Relaxed crystal structures

Lu4PdGa12 (Im-3m), relaxed in r2SCAN:
{"group": "Im-3m", "cell": {"a": 8.456}, "sites": [["Lu", "8c", 0.25, 0.25, 0.25], ["Pd", "2a", 0, 0, 0], ["Ga", "12d", 0.25, 0, 0.5], ["Ga", "12e", 0.297, 0, 0]]}

LiPd2Ga (Fm-3m), relaxed in r2SCAN:
{"group": "Fm-3m", "cell": {"a": 6.001}, "sites": [["Ga", "4a", 0, 0, 0], ["Li", "4b", 0.5, 0.5, 0.5], ["Pd", "8c", 0.25, 0.25, 0.25]]}

Ca3LuPd4 (Im-3m), relaxed in r2SCAN:
{"group": "Im-3m", "cell": {"a": 6.944}, "sites": [["Lu", "2a", 0, 0, 0], ["Ca", "6b", 0, 0.5, 0.5], ["Pd", "8c", 0.25, 0.25, 0.25]]}

CaPd2Ga (Fm-3m), relaxed in r2SCAN:
{"group": "Fm-3m", "cell": {"a": 6.527}, "sites": [["Ga", "4a", 0, 0, 0], ["Ca", "4b", 0.5, 0.5, 0.5], ["Pd", "8c", 0.25, 0.25, 0.25]]}

CaPd2In (Fm-3m), relaxed in r2SCAN:
{"group": "Fm-3m", "cell": {"a": 6.726}, "sites": [["In", "4a", 0, 0, 0], ["Ca", "4b", 0.5, 0.5, 0.5], ["Pd", "8c", 0.25, 0.25, 0.25]]}

Yb3LuPd4 (Im-3m), relaxed in r2SCAN:
{"group": "Im-3m", "cell": {"a": 6.894}, "sites": [["Lu", "2a", 0, 0, 0], ["Yb", "6b", 0, 0.5, 0.5], ["Pd", "8c", 0.25, 0.25, 0.25]]}

LuGaTe2 (Fd-3m), relaxed in r2SCAN:
{"group": "Fd-3m", "origin": 2, "cell": {"a": 12.457}, "sites": [["Ga", "16c", 0, 0, 0], ["Lu", "16d", 0.5, 0.5, 0.5], ["Te", "32e", 0.2553, 0.2553, 0.2553]]}

La6LuGa (Fm-3m), relaxed in PBEsol:
{"group": "Fm-3m", "cell": {"a": 9.889}, "sites": [["Ga", "4a", 0, 0, 0], ["Lu", "4b", 0.5, 0.5, 0.5], ["La", "24d", 0, 0.25, 0.25]]}

La12PdGa3 (Im-3m), relaxed in r2SCAN:
{"group": "Im-3m", "cell": {"a": 9.846}, "sites": [["Pd", "2a", 0, 0, 0], ["Ga", "6b", 0, 0.5, 0.5], ["La", "24h", 0, 0.2508, 0.2508]]}

Ce6LuGa (Fm-3m), relaxed in PBEsol:
{"group": "Fm-3m", "cell": {"a": 9.197}, "sites": [["Ga", "4a", 0, 0, 0], ["Lu", "4b", 0.5, 0.5, 0.5], ["Ce", "24d", 0, 0.25, 0.25]]}

Yb7LuPd8 (Pm-3m), relaxed in r2SCAN:
{"group": "Pm-3m", "cell": {"a": 6.913}, "sites": [["Lu", "1a", 0, 0, 0], ["Yb", "1b", 0.5, 0.5, 0.5], ["Yb", "3c", 0, 0.5, 0.5], ["Yb", "3d", 0.5, 0, 0], ["Pd", "8g", 0.2447, 0.2447, 0.2447]]}
